Relaxed structures: Cmcm ZrSi2(010) on Fm-3m Li3Sb(100)

8 cells of ZrSi2(010) on 5 of Li3Sb(100), with [10-1] along [01-3]; the film is strained by −0.4% and −0.9% in the plane and +0.7% along its normal. The learned potential PET-MAD placed the film on the substrate, for up to three pairs of terminations. DFT then relaxed up to 6 Å on each side of the interface, with the rest of the substrate held and the rest of the film rigid, and the same atoms of each slab alone.

The interface (105 Li, 35 Sb, 64 Si and 32 Zr atoms), relaxed in r2SCAN+rVV10:
236
Lattice="4.6144 9.2287 0 -9.2287 4.6144 0 0 0 50.4" pbc="T T F"
Li 0.005 2.277 6.959
Li -4.61 6.891 6.959
Li 0.005 6.891 6.959
Li -4.61 11.506 6.959
Li 0.005 11.506 6.959
Sb -2.305 2.324 8.34
Sb -6.919 6.938 8.34
Sb -2.305 6.938 8.34
Sb 2.309 6.938 8.34
Sb -2.305 11.552 8.34
Li -4.61 4.6 8.647
Li 0.004 4.6 8.647
Li -4.61 9.214 8.647
Li 0.004 9.214 8.647
Li -4.61 13.829 8.647
Li 0.002 2.304 10.034
Li -6.918 4.622 9.995
Li -2.304 4.622 9.995
Li 2.311 4.622 9.995
Li -4.612 6.919 10.034
Li 0.002 6.919 10.034
Li -2.304 9.237 9.995
Li 2.311 9.237 9.995
Li -4.612 11.533 10.034
Li 0.002 11.533 10.034
Sb -0.002 0 11.639
Li -2.305 2.307 11.615
Sb -4.617 4.614 11.639
Sb -0.002 4.614 11.639
Li -6.92 6.921 11.615
Li -2.305 6.921 11.615
Li 2.309 6.921 11.615
Sb -4.617 9.229 11.639
Sb -0.002 9.229 11.639
Li -2.305 11.536 11.615
Li -4.614 2.307 13.224
Li 0 2.307 13.224
Li -6.921 4.614 13.224
Li -2.307 4.614 13.224
Li 2.307 4.614 13.224
Li -4.614 6.921 13.224
Li 0 6.922 13.224
Li -2.307 9.229 13.224
Li 2.307 9.229 13.224
Li -4.614 11.536 13.224
Li 0 0 14.855
Sb -2.307 2.307 14.855
Li -4.614 4.614 14.855
Li 0 4.614 14.855
Sb -6.921 6.921 14.855
Sb -2.307 6.922 14.855
Sb 2.307 6.922 14.855
Li -4.614 9.229 14.855
Li 0 9.229 14.855
Sb -2.307 11.536 14.855
Li -4.614 2.307 16.487
Li 0 2.307 16.487
Li -6.921 4.614 16.487
Li -2.307 4.614 16.487
Li 2.307 4.614 16.487
Li -4.614 6.921 16.487
Li 0 6.922 16.487
Li -2.307 9.229 16.487
Li 2.307 9.229 16.487
Li -4.614 11.536 16.487
Sb 0 0 18.118
Li -2.307 2.307 18.118
Sb -4.614 4.614 18.118
Sb 0 4.614 18.118
Li -6.921 6.921 18.118
Li -2.307 6.922 18.118
Li 2.307 6.922 18.118
Sb -4.614 9.229 18.118
Sb 0 9.229 18.118
Li -2.307 11.536 18.118
Li -4.614 2.307 19.75
Li 0 2.307 19.75
Li -6.921 4.614 19.75
Li -2.307 4.614 19.75
Li 2.307 4.614 19.75
Li -4.614 6.921 19.75
Li 0 6.922 19.75
Li -2.307 9.229 19.75
Li 2.307 9.229 19.75
Li -4.614 11.536 19.75
Li 0 0 21.381
Sb -2.307 2.307 21.381
Li -4.614 4.614 21.381
Li 0 4.614 21.381
Sb -6.921 6.921 21.381
Sb -2.307 6.922 21.381
Sb 2.307 6.922 21.381
Li -4.614 9.229 21.381
Li 0 9.229 21.381
Sb -2.307 11.536 21.381
Li -4.614 2.307 23.013
Li 0 2.307 23.013
Li -6.921 4.614 23.013
Li -2.307 4.614 23.013
Li 2.307 4.614 23.013
Li -4.614 6.921 23.013
Li 0 6.922 23.013
Li -2.307 9.229 23.013
Li 2.307 9.229 23.013
Li -4.614 11.536 23.013
Li 2.242 6.852 24.523
Sb -4.66 4.611 24.616
Li -6.855 7.02 24.591
Li -2.331 6.984 24.553
Sb -4.615 9.218 24.571
Sb 0.031 9.238 24.621
Sb 4.589 9.178 24.606
Sb 0.067 4.605 24.684
Li -2.662 2.351 24.849
Li -1.979 11.532 24.82
Li -0.033 2.165 26.197
Li -2.295 4.777 26.214
Li -2.394 9.174 26.247
Li -4.588 11.467 26.246
Li -7.143 4.691 26.283
Li -4.587 6.891 26.252
Li -0.076 7.015 26.282
Li 2.437 9.064 26.286
Li -6.646 9.275 26.407
Li 0.17 10.381 27.114
Li -4.85 3.837 27.256
Li 0.252 4.364 27.596
Sb -2.375 6.985 27.82
Sb -2.316 2.753 28.041
Sb -6.657 6.976 27.999
Sb 1.947 6.879 28.094
Sb -2.306 11.236 28.05
Li -4.425 8.562 28.699
Li 0.272 2.087 29.023
Li -7.1 4.351 29.045
Li -3.477 4.995 29.043
Li -1.092 9 28.989
Li 2.377 9.627 29.026
Li -4.935 11.89 28.953
Li -0.305 6.169 29.13
Zr -4.647 2.435 30.564
Zr 2.217 4.762 30.599
Zr -1.281 3.563 30.882
Zr -5.856 6.017 30.87
Zr -2.362 7.076 30.937
Zr -3.378 10.585 30.897
Zr 1.162 8.109 30.959
Zr -0.038 0.125 31.171
Si 3.48 7.011 31.442
Si -4.653 8.302 31.387
Si -2.405 1.231 31.5
Si 1.056 2.482 31.474
Si -6.874 3.671 31.524
Si -3.581 4.763 31.499
Si -0.078 5.856 31.522
Si -1.11 9.355 31.489
Si -2.958 3.013 33.023
Si -4.095 6.528 33.048
Si -5.228 9.944 33.03
Si -1.725 11.107 33.039
Si 0.529 4.166 33.065
Si -7.517 5.367 33.129
Si -0.621 7.619 33.101
Si 2.829 8.754 33.127
Zr -0.635 1.877 33.944
Zr -5.217 4.187 33.933
Zr -1.79 5.317 33.925
Zr 1.681 6.454 33.94
Zr -6.382 7.664 33.934
Zr -2.919 8.808 33.926
Zr 0.533 9.944 33.937
Zr -4.057 12.238 33.939
Si -0.042 0.14 36.078
Si -2.347 1.293 36.081
Si -4.657 2.447 36.078
Si 1.113 2.447 36.081
Si -6.962 3.601 36.081
Si -1.196 3.6 36.078
Si -3.501 4.754 36.081
Si 2.265 4.754 36.078
Si -5.81 5.907 36.078
Si -0.04 5.908 36.081
Si -2.35 7.061 36.078
Si 3.42 7.061 36.081
Si -4.655 8.215 36.081
Si 1.111 8.215 36.078
Si -1.194 9.368 36.081
Si -3.503 10.522 36.078
Zr -2.926 3.024 38.227
Zr 0.535 4.178 38.227
Zr -7.54 5.331 38.227
Zr -4.079 6.485 38.227
Zr -0.619 7.638 38.227
Zr 2.842 8.792 38.227
Zr -5.233 9.946 38.227
Zr -1.772 11.099 38.227
Si -0.618 1.87 39.039
Si -5.232 4.177 39.039
Si -1.772 5.331 39.039
Si 1.689 6.484 39.039
Si -6.386 7.638 39.039
Si -2.925 8.792 39.039
Si 0.535 9.945 39.039
Si -4.079 12.252 39.039
Si -0.04 0.138 40.595
Si -4.654 2.445 40.595
Si -1.194 3.599 40.595
Si 2.267 4.752 40.595
Si -5.808 5.906 40.595
Si -2.347 7.059 40.595
Si 1.113 8.213 40.595
Si -3.501 10.52 40.595
Zr -2.349 1.29 41.353
Zr 1.112 2.443 41.353
Zr -6.963 3.597 41.353
Zr -3.502 4.75 41.353
Zr -0.041 5.904 41.353
Zr 3.419 7.058 41.353
Zr -4.656 8.211 41.353
Zr -1.195 9.365 41.353
Si -0.619 1.864 43.536
Si -2.925 3.025 43.536
Si -5.233 4.171 43.536
Si 0.536 4.179 43.536
Si -7.54 5.332 43.536
Si -1.772 5.325 43.536
Si -4.079 6.486 43.536
Si 1.689 6.479 43.536
Si -6.386 7.632 43.536
Si -0.618 7.64 43.536
Si -2.926 8.786 43.536
Si 2.843 8.793 43.536
Si -5.232 9.947 43.536
Si 0.535 9.939 43.536
Si -1.772 11.1 43.536
Si -4.079 12.247 43.536

The strained slab of Cmcm ZrSi2(010) alone (64 Si and 32 Zr atoms), relaxed in r2SCAN+rVV10:
96
Lattice="4.6144 9.2287 0 -9.2287 4.6144 0 0 0 25.6" pbc="T T F"
Si -2.349 1.285 5.72
Si -6.963 3.592 5.714
Si -0.041 5.899 5.714
Si -4.656 8.207 5.712
Zr -0.041 0.132 6.426
Zr -4.657 2.439 6.426
Zr -1.195 3.593 6.426
Zr 2.266 4.746 6.425
Zr -5.809 5.9 6.425
Zr -2.349 7.053 6.425
Zr 1.111 8.206 6.426
Zr -3.503 10.514 6.425
Si 1.113 2.439 7.196
Si -3.502 4.746 7.196
Si 3.419 7.053 7.196
Si -1.196 9.36 7.196
Si -2.873 2.858 8.468
Si 0.483 4.328 8.468
Si -7.487 5.165 8.469
Si -4.132 6.634 8.468
Si -0.566 7.472 8.469
Si 2.789 8.942 8.468
Si -5.18 9.78 8.468
Si -1.825 11.249 8.468
Zr -0.539 1.889 9.469
Zr -5.154 4.196 9.469
Zr -1.852 5.297 9.469
Zr 1.768 6.503 9.469
Zr -6.466 7.604 9.469
Zr -2.847 8.81 9.469
Zr 0.455 9.911 9.469
Zr -4.159 12.218 9.469
Si -0.043 0.132 11.61
Si -2.348 1.286 11.613
Si -4.657 2.439 11.61
Si 1.113 2.439 11.613
Si -6.963 3.593 11.613
Si -1.197 3.593 11.61
Si -3.502 4.747 11.613
Si 2.264 4.746 11.61
Si -5.811 5.9 11.61
Si -0.041 5.9 11.613
Si -2.35 7.053 11.61
Si 3.42 7.054 11.613
Si -4.655 8.207 11.613
Si 1.11 8.207 11.61
Si -1.195 9.361 11.613
Si -3.504 10.514 11.61
Zr -2.926 3.016 13.759
Zr 0.534 4.17 13.759
Zr -7.541 5.324 13.759
Zr -4.08 6.477 13.759
Zr -0.619 7.631 13.759
Zr 2.841 8.784 13.759
Zr -5.234 9.938 13.759
Zr -1.773 11.091 13.759
Si -0.619 1.862 14.571
Si -5.233 4.17 14.571
Si -1.773 5.323 14.571
Si 1.688 6.477 14.571
Si -6.387 7.63 14.571
Si -2.926 8.784 14.571
Si 0.535 9.937 14.571
Si -4.08 12.245 14.571
Si -0.041 0.13 16.126
Si -4.655 2.437 16.126
Si -1.194 3.591 16.126
Si 2.266 4.745 16.126
Si -5.809 5.898 16.126
Si -2.348 7.052 16.126
Si 1.113 8.205 16.126
Si -3.502 10.512 16.126
Zr -2.349 1.282 16.885
Zr 1.111 2.436 16.885
Zr -6.964 3.589 16.885
Zr -3.503 4.743 16.885
Zr -0.042 5.896 16.885
Zr 3.419 7.05 16.885
Zr -4.656 8.204 16.885
Zr -1.196 9.357 16.885
Si -0.619 1.857 19.068
Si -2.926 3.018 19.068
Si -5.234 4.164 19.068
Si 0.535 4.171 19.068
Si -7.54 5.325 19.068
Si -1.773 5.317 19.068
Si -4.08 6.478 19.068
Si 1.688 6.471 19.068
Si -6.387 7.625 19.068
Si -0.619 7.632 19.068
Si -2.926 8.778 19.068
Si 2.842 8.786 19.068
Si -5.233 9.939 19.068
Si 0.534 9.932 19.068
Si -1.772 11.093 19.068
Si -4.08 12.239 19.068

The interface (105 Li, 35 Sb, 64 Si and 32 Zr atoms), relaxed in r2SCAN+rVV10:
236
Lattice="4.6144 9.2287 0 -9.2287 4.6144 0 0 0 50.4" pbc="T T F"
Li 0.005 2.277 6.704
Li -4.61 6.891 6.704
Li 0.005 6.891 6.704
Li -4.61 11.506 6.704
Li 0.005 11.506 6.704
Sb -2.305 2.324 8.085
Sb -6.919 6.938 8.085
Sb -2.305 6.938 8.085
Sb 2.309 6.938 8.085
Sb -2.305 11.552 8.085
Li -4.61 4.6 8.392
Li 0.004 4.6 8.392
Li -4.61 9.214 8.392
Li 0.004 9.214 8.392
Li -4.61 13.829 8.392
Li -6.918 4.622 9.74
Li -2.304 4.622 9.74
Li 2.311 4.622 9.74
Li -2.304 9.237 9.74
Li 2.311 9.237 9.74
Li 0.002 2.304 9.779
Li -4.612 6.919 9.779
Li 0.002 6.919 9.779
Li -4.612 11.533 9.779
Li 0.002 11.533 9.779
Sb -0.002 0 11.384
Li -2.305 2.307 11.36
Sb -4.617 4.614 11.384
Sb -0.002 4.614 11.384
Li -6.92 6.921 11.36
Li -2.305 6.921 11.36
Li 2.309 6.921 11.36
Sb -4.617 9.229 11.384
Sb -0.002 9.229 11.384
Li -2.305 11.536 11.36
Li -4.614 2.307 12.969
Li 0 2.307 12.969
Li -6.921 4.614 12.969
Li -2.307 4.614 12.969
Li 2.307 4.614 12.969
Li -4.614 6.921 12.969
Li 0 6.922 12.969
Li -2.307 9.229 12.969
Li 2.307 9.229 12.969
Li -4.614 11.536 12.969
Li 0 0 14.601
Sb -2.307 2.307 14.601
Li -4.614 4.614 14.601
Li 0 4.614 14.601
Sb -6.921 6.921 14.601
Sb -2.307 6.922 14.601
Sb 2.307 6.922 14.601
Li -4.614 9.229 14.601
Li 0 9.229 14.601
Sb -2.307 11.536 14.601
Li -4.614 2.307 16.232
Li 0 2.307 16.232
Li -6.921 4.614 16.232
Li -2.307 4.614 16.232
Li 2.307 4.614 16.232
Li -4.614 6.921 16.232
Li 0 6.922 16.232
Li -2.307 9.229 16.232
Li 2.307 9.229 16.232
Li -4.614 11.536 16.232
Sb 0 0 17.863
Li -2.307 2.307 17.863
Sb -4.614 4.614 17.863
Sb 0 4.614 17.863
Li -6.921 6.921 17.863
Li -2.307 6.922 17.863
Li 2.307 6.922 17.863
Sb -4.614 9.229 17.863
Sb 0 9.229 17.863
Li -2.307 11.536 17.863
Li -4.614 2.307 19.495
Li 0 2.307 19.495
Li -6.921 4.614 19.495
Li -2.307 4.614 19.495
Li 2.307 4.614 19.495
Li -4.614 6.921 19.495
Li 0 6.922 19.495
Li -2.307 9.229 19.495
Li 2.307 9.229 19.495
Li -4.614 11.536 19.495
Li 0 0 21.126
Sb -2.307 2.307 21.126
Li -4.614 4.614 21.126
Li 0 4.614 21.126
Sb -6.921 6.921 21.126
Sb -2.307 6.922 21.126
Sb 2.307 6.922 21.126
Li -4.614 9.229 21.126
Li 0 9.229 21.126
Sb -2.307 11.536 21.126
Li -4.614 2.307 22.758
Li 0 2.307 22.758
Li -6.921 4.614 22.758
Li -2.307 4.614 22.758
Li 2.307 4.614 22.758
Li -4.614 6.921 22.758
Li 0 6.922 22.758
Li -2.307 9.229 22.758
Li 2.307 9.229 22.758
Li -4.614 11.536 22.758
Li -6.933 6.813 24.217
Li -2.298 11.632 24.203
Li 2.324 6.875 24.292
Sb -0.031 9.268 24.33
Li -2.256 2.299 24.407
Sb -9.144 4.579 24.404
Sb -4.728 4.62 24.381
Sb 0.028 4.578 24.397
Li -2.355 7.008 24.427
Sb -4.594 9.252 24.359
Li -2.466 4.614 25.942
Li 2.316 9.219 25.946
Li 0.064 2.169 26.047
Li -4.695 6.979 26.035
Li -0.041 7.043 25.967
Li -6.852 9.174 25.972
Li -4.567 11.507 26.046
Li 0.025 11.52 26.013
Li -2.324 9.285 26.139
Li -6.814 4.625 26.498
Li -0.035 4.531 27.413
Sb -2.239 2.269 27.451
Sb 2.277 6.839 27.484
Sb -2.327 6.897 27.45
Sb -7.02 7.28 28.042
Li -5 9.517 28.244
Sb -2.662 11.482 28.238
Li 4.294 8.607 28.312
Li -4.716 6.221 28.679
Li 1.54 9.182 28.669
Li -4.531 2.627 28.813
Li -2.587 4.643 28.835
Li -0.03 6.801 28.832
Li -2.058 8.986 29.125
Li -0.221 2.237 29.191
Si 2.334 6.944 30.157
Si -5.787 8.015 30.38
Si -4.606 4.513 30.513
Si -3.476 12.652 30.495
Si -1.144 5.679 30.806
Si 1.142 10.296 30.93
Zr 1.18 4.582 31.489
Zr -6.868 5.713 31.469
Zr -3.485 6.814 31.503
Zr -4.645 10.331 31.472
Zr -1.187 11.507 31.515
Si 0.015 2.249 31.643
Zr -2.337 3.395 31.567
Zr 0.021 7.993 31.59
Zr 3.459 9.133 31.55
Si -2.329 9.153 31.601
Si -6.345 3.982 33.644
Si -5.187 6.266 33.638
Si -6.346 9.751 33.62
Si -5.205 12.035 33.638
Si -1.737 1.653 33.692
Si -4.054 2.815 33.659
Si -0.568 3.974 33.675
Si -8.635 5.114 33.666
Si -2.895 5.115 33.658
Si 0.593 6.262 33.652
Si -7.476 7.43 33.663
Si -1.746 7.414 33.68
Si -4.054 8.578 33.657
Si 1.729 8.569 33.658
Si -0.594 9.744 33.686
Si -2.905 10.9 33.666
Zr -0.002 2.234 35.835
Zr -4.616 4.541 35.835
Zr -1.156 5.694 35.835
Zr 2.305 6.848 35.835
Zr -5.77 8.002 35.835
Zr -2.309 9.155 35.835
Zr 1.152 10.309 35.835
Zr -3.463 12.616 35.835
Si -2.309 3.387 36.647
Si 1.152 4.54 36.647
Si -6.923 5.694 36.647
Si -3.462 6.848 36.647
Si -0.002 8.001 36.647
Si 3.459 9.155 36.647
Si -4.616 10.308 36.647
Si -1.155 11.462 36.647
Si -1.73 1.658 38.187
Si -6.345 3.965 38.187
Si -2.884 5.119 38.187
Si 0.577 6.272 38.187
Si -7.498 7.426 38.187
Si -4.037 8.579 38.187
Si -0.577 9.733 38.187
Si -5.191 12.04 38.187
Zr -4.038 2.812 38.999
Zr -0.577 3.965 38.999
Zr -8.652 5.119 38.999
Zr -5.192 6.272 38.999
Zr -1.731 7.426 38.999
Zr 1.73 8.579 38.999
Zr -6.345 9.733 38.999
Zr -2.884 10.887 38.999
Si 0 2.235 41.148
Si -4.614 4.542 41.148
Si -1.154 5.696 41.148
Si 2.307 6.85 41.148
Si -5.768 8.003 41.148
Si -2.307 9.157 41.148
Si 1.153 10.31 41.148
Si -3.461 12.618 41.148
Si -2.307 3.392 41.152
Si 1.153 4.546 41.152
Si -6.922 5.699 41.152
Si -3.461 6.853 41.152
Si 0 8.007 41.152
Si 3.461 9.16 41.152
Si -4.614 10.314 41.152
Si -1.154 11.467 41.152
Zr -1.733 1.659 43.269
Zr -6.347 3.966 43.269
Zr -2.887 5.12 43.269
Zr 0.574 6.273 43.269
Zr -7.501 7.427 43.269
Zr -4.04 8.58 43.269
Zr -0.579 9.734 43.269
Zr -5.194 12.041 43.269
Si -4.04 2.812 43.889
Si -0.58 3.966 43.889
Si -8.655 5.119 43.889
Si -5.194 6.273 43.889
Si -1.733 7.426 43.889
Si 1.727 8.58 43.889
Si -6.348 9.734 43.889
Si -2.887 10.887 43.889

The strained slab of Cmcm ZrSi2(010) alone (64 Si and 32 Zr atoms), relaxed in r2SCAN+rVV10:
96
Lattice="4.6144 9.2287 0 -9.2287 4.6144 0 0 0 26.88" pbc="T T F"
Si -0.013 2.24 6.936
Si -4.627 4.548 6.936
Si -1.167 5.701 6.936
Si 2.294 6.855 6.936
Si -5.781 8.008 6.936
Si -2.32 9.162 6.936
Si 1.141 10.315 6.936
Si -3.474 12.623 6.936
Zr -2.32 3.394 7.563
Zr 1.141 4.547 7.563
Zr -6.934 5.701 7.563
Zr -3.474 6.854 7.563
Zr -0.013 8.008 7.563
Zr 3.448 9.162 7.563
Zr -4.627 10.315 7.563
Zr -1.167 11.469 7.563
Si -1.744 1.663 9.706
Si -4.051 2.817 9.704
Si -6.358 3.97 9.706
Si -0.59 3.97 9.704
Si -8.665 5.124 9.704
Si -2.897 5.124 9.706
Si -5.204 6.277 9.704
Si 0.564 6.277 9.706
Si -7.511 7.431 9.706
Si -1.743 7.431 9.704
Si -4.051 8.585 9.706
Si 1.717 8.585 9.704
Si -6.358 9.738 9.704
Si -0.59 9.738 9.706
Si -2.897 10.892 9.704
Si -5.204 12.045 9.706
Zr -0.012 2.239 11.858
Zr -4.627 4.546 11.858
Zr -1.166 5.7 11.858
Zr 2.295 6.854 11.858
Zr -5.78 8.007 11.858
Zr -2.32 9.161 11.858
Zr 1.141 10.314 11.858
Zr -3.473 12.622 11.858
Si -2.319 3.392 12.67
Si 1.141 4.546 12.67
Si -6.934 5.7 12.67
Si -3.473 6.853 12.67
Si -0.012 8.007 12.67
Si 3.449 9.16 12.67
Si -4.626 10.314 12.67
Si -1.166 11.468 12.67
Si -1.741 1.663 14.21
Si -6.355 3.971 14.21
Si -2.894 5.124 14.21
Si 0.566 6.278 14.21
Si -7.509 7.431 14.21
Si -4.048 8.585 14.21
Si -0.587 9.739 14.21
Si -5.201 12.046 14.21
Zr -4.049 2.817 15.022
Zr -0.588 3.971 15.022
Zr -8.663 5.124 15.022
Zr -5.202 6.278 15.022
Zr -1.741 7.431 15.022
Zr 1.719 8.585 15.022
Zr -6.356 9.739 15.022
Zr -2.895 10.892 15.022
Si -0.011 2.241 17.171
Si -2.318 3.398 17.175
Si -4.625 4.548 17.171
Si 1.143 4.551 17.175
Si -6.932 5.705 17.175
Si -1.164 5.701 17.171
Si -3.471 6.858 17.175
Si 2.297 6.855 17.171
Si -5.779 8.009 17.171
Si -0.011 8.012 17.175
Si -2.318 9.162 17.171
Si 3.45 9.166 17.175
Si -4.625 10.319 17.175
Si 1.143 10.316 17.171
Si -1.164 11.473 17.175
Si -3.471 12.623 17.171
Zr -1.744 1.664 19.292
Zr -6.358 3.972 19.292
Zr -2.897 5.125 19.292
Zr 0.564 6.279 19.292
Zr -7.511 7.432 19.292
Zr -4.051 8.586 19.292
Zr -0.59 9.739 19.292
Zr -5.204 12.047 19.292
Si -4.051 2.817 19.912
Si -0.59 3.971 19.912
Si -8.665 5.125 19.912
Si -5.205 6.278 19.912
Si -1.744 7.432 19.912
Si 1.717 8.585 19.912
Si -6.358 9.739 19.912
Si -2.897 10.893 19.912

The interface (105 Li, 35 Sb, 64 Si and 32 Zr atoms), relaxed in r2SCAN+rVV10:
236
Lattice="4.6144 9.2287 0 -9.2287 4.6144 0 0 0 50.4" pbc="T T F"
Li 0.005 2.277 6.792
Li -4.61 6.891 6.792
Li 0.005 6.891 6.792
Li -4.61 11.506 6.792
Li 0.005 11.506 6.792
Sb -2.305 2.324 8.173
Sb -6.919 6.938 8.173
Sb -2.305 6.938 8.173
Sb 2.309 6.938 8.173
Sb -2.305 11.552 8.173
Li -4.61 4.6 8.481
Li 0.004 4.6 8.481
Li -4.61 9.214 8.481
Li 0.004 9.214 8.481
Li -4.61 13.829 8.481
Li -6.918 4.622 9.828
Li -2.304 4.622 9.828
Li 2.311 4.622 9.828
Li -2.304 9.237 9.828
Li 2.311 9.237 9.828
Li 0.002 2.304 9.867
Li -4.612 6.919 9.867
Li 0.002 6.919 9.867
Li -4.612 11.533 9.867
Li 0.002 11.533 9.867
Li -2.305 2.307 11.449
Li -6.92 6.921 11.449
Li -2.305 6.921 11.449
Li 2.309 6.921 11.449
Li -2.305 11.536 11.449
Sb -0.002 0 11.472
Sb -4.617 4.614 11.472
Sb -0.002 4.614 11.472
Sb -4.617 9.229 11.472
Sb -0.002 9.229 11.472
Li -4.614 2.307 13.057
Li 0 2.307 13.057
Li -6.921 4.614 13.057
Li -2.307 4.614 13.057
Li 2.307 4.614 13.057
Li -4.614 6.921 13.057
Li 0 6.922 13.057
Li -2.307 9.229 13.057
Li 2.307 9.229 13.057
Li -4.614 11.536 13.057
Li 0 0 14.689
Sb -2.307 2.307 14.689
Li -4.614 4.614 14.689
Li 0 4.614 14.689
Sb -6.921 6.921 14.689
Sb -2.307 6.922 14.689
Sb 2.307 6.922 14.689
Li -4.614 9.229 14.689
Li 0 9.229 14.689
Sb -2.307 11.536 14.689
Li -4.614 2.307 16.32
Li 0 2.307 16.32
Li -6.921 4.614 16.32
Li -2.307 4.614 16.32
Li 2.307 4.614 16.32
Li -4.614 6.921 16.32
Li 0 6.922 16.32
Li -2.307 9.229 16.32
Li 2.307 9.229 16.32
Li -4.614 11.536 16.32
Sb 0 0 17.952
Li -2.307 2.307 17.952
Sb -4.614 4.614 17.952
Sb 0 4.614 17.952
Li -6.921 6.921 17.952
Li -2.307 6.922 17.952
Li 2.307 6.922 17.952
Sb -4.614 9.229 17.952
Sb 0 9.229 17.952
Li -2.307 11.536 17.952
Li -4.614 2.307 19.583
Li 0 2.307 19.583
Li -6.921 4.614 19.583
Li -2.307 4.614 19.583
Li 2.307 4.614 19.583
Li -4.614 6.921 19.583
Li 0 6.922 19.583
Li -2.307 9.229 19.583
Li 2.307 9.229 19.583
Li -4.614 11.536 19.583
Li 0 0 21.214
Sb -2.307 2.307 21.214
Li -4.614 4.614 21.214
Li 0 4.614 21.214
Sb -6.921 6.921 21.214
Sb -2.307 6.922 21.214
Sb 2.307 6.922 21.214
Li -4.614 9.229 21.214
Li 0 9.229 21.214
Sb -2.307 11.536 21.214
Li -4.614 2.307 22.846
Li 0 2.307 22.846
Li -6.921 4.614 22.846
Li -2.307 4.614 22.846
Li 2.307 4.614 22.846
Li -4.614 6.921 22.846
Li 0 6.922 22.846
Li -2.307 9.229 22.846
Li 2.307 9.229 22.846
Li -4.614 11.536 22.846
Li -2.335 2.273 24.331
Li -2.289 11.509 24.296
Sb -4.656 4.549 24.43
Sb -4.538 9.26 24.405
Sb -0.055 4.549 24.467
Li -6.909 6.845 24.516
Li -2.318 6.956 24.503
Sb 4.59 9.188 24.522
Sb 0.028 9.365 24.466
Li 2.338 7.137 24.591
Li -0.063 7.112 25.988
Li -6.776 9.211 25.998
Li -2.492 4.637 26.128
Li -4.523 6.897 26.067
Li 0.062 2.14 26.213
Li -6.91 4.559 26.197
Li -2.3 9.276 26.196
Li -4.675 11.443 26.287
Li -4.625 2.363 26.368
Li 2.223 9.357 26.589
Li -0.025 4.647 27.286
Sb 2.042 6.83 27.503
Sb -2.22 6.936 27.497
Sb -6.729 6.98 27.49
Sb -2.124 2.692 28.207
Sb -2.433 11.337 28.17
Li -6.726 4.679 28.947
Li -3.415 5.122 29.038
Li -4.352 8.094 28.953
Li -1.143 9.009 28.987
Li -6.863 9.295 29.032
Li -5.201 11.833 29.13
Li 0.555 2.38 29.173
Li -4.599 2.493 29.212
Li -0.086 6.325 29.209
Si -2.735 3.173 30.92
Si -1.852 11.11 30.918
Si -5.176 4.374 31.047
Si 0.644 9.905 31.036
Si 0.618 4.313 31.092
Si 1.781 6.571 31.144
Si 2.943 8.911 31.14
Si -5.202 9.975 31.097
Si -7.558 5.425 31.224
Si -1.707 5.463 31.178
Si -4.023 6.593 31.185
Si -6.323 7.742 31.152
Si -0.548 7.746 31.227
Si -2.879 8.829 31.175
Si -0.578 1.859 31.291
Si -4.033 12.456 31.26
Zr -4.593 2.533 33.097
Zr -1.122 3.696 33.271
Zr 2.326 4.84 33.326
Zr -5.741 5.988 33.307
Zr -2.291 7.149 33.341
Zr 1.174 8.316 33.323
Zr -3.455 10.607 33.257
Zr 0.017 0.225 33.435
Si -2.305 1.397 34.078
Si 1.177 2.54 34.094
Si -6.883 3.673 34.078
Si -3.445 4.825 34.081
Si 0.026 6.001 34.086
Si 3.475 7.141 34.09
Si -4.601 8.3 34.088
Si -1.131 9.476 34.077
Si -2.865 3.112 35.642
Si 0.596 4.265 35.642
Si -7.479 5.419 35.642
Si -4.018 6.573 35.642
Si -0.557 7.726 35.642
Si 2.903 8.88 35.642
Si -5.172 10.033 35.642
Si -1.711 11.187 35.642
Zr -0.558 1.958 36.454
Zr -5.173 4.265 36.454
Zr -1.712 5.419 36.454
Zr 1.749 6.573 36.454
Zr -6.326 7.726 36.454
Zr -2.865 8.88 36.454
Zr 0.595 10.033 36.454
Zr -4.019 12.34 36.454
Si 0.017 0.226 38.599
Si -2.288 1.38 38.602
Si -4.598 2.533 38.599
Si 1.172 2.534 38.602
Si -6.903 3.687 38.602
Si -1.137 3.687 38.599
Si -3.442 4.841 38.602
Si 2.324 4.841 38.599
Si -5.751 5.994 38.599
Si 0.019 5.995 38.602
Si -2.291 7.148 38.599
Si 3.479 7.148 38.602
Si -4.596 8.302 38.602
Si 1.17 8.301 38.599
Si -1.135 9.455 38.602
Si -3.444 10.608 38.599
Zr -2.866 3.112 40.719
Zr 0.594 4.266 40.719
Zr -7.481 5.42 40.719
Zr -4.02 6.573 40.719
Zr -0.559 7.727 40.719
Zr 2.901 8.88 40.719
Zr -5.174 10.034 40.719
Zr -1.713 11.188 40.719
Si -0.559 1.958 41.634
Si -5.173 4.265 41.634
Si -1.712 5.419 41.634
Si 1.749 6.573 41.634
Si -6.327 7.726 41.634
Si -2.866 8.88 41.634
Si 0.595 10.033 41.634
Si -4.019 12.341 41.634
Si 0.014 0.23 43.325
Si -4.6 2.537 43.325
Si -1.14 3.691 43.325
Si 2.321 4.844 43.325
Si -5.754 5.998 43.325
Si -2.293 7.151 43.325
Si 1.168 8.305 43.325
Si -3.447 10.612 43.325
Zr -2.294 1.384 43.672
Zr 1.167 2.537 43.672
Zr -6.908 3.691 43.672
Zr -3.447 4.844 43.672
Zr 0.014 5.998 43.672
Zr 3.474 7.152 43.672
Zr -4.601 8.305 43.672
Zr -1.14 9.459 43.672
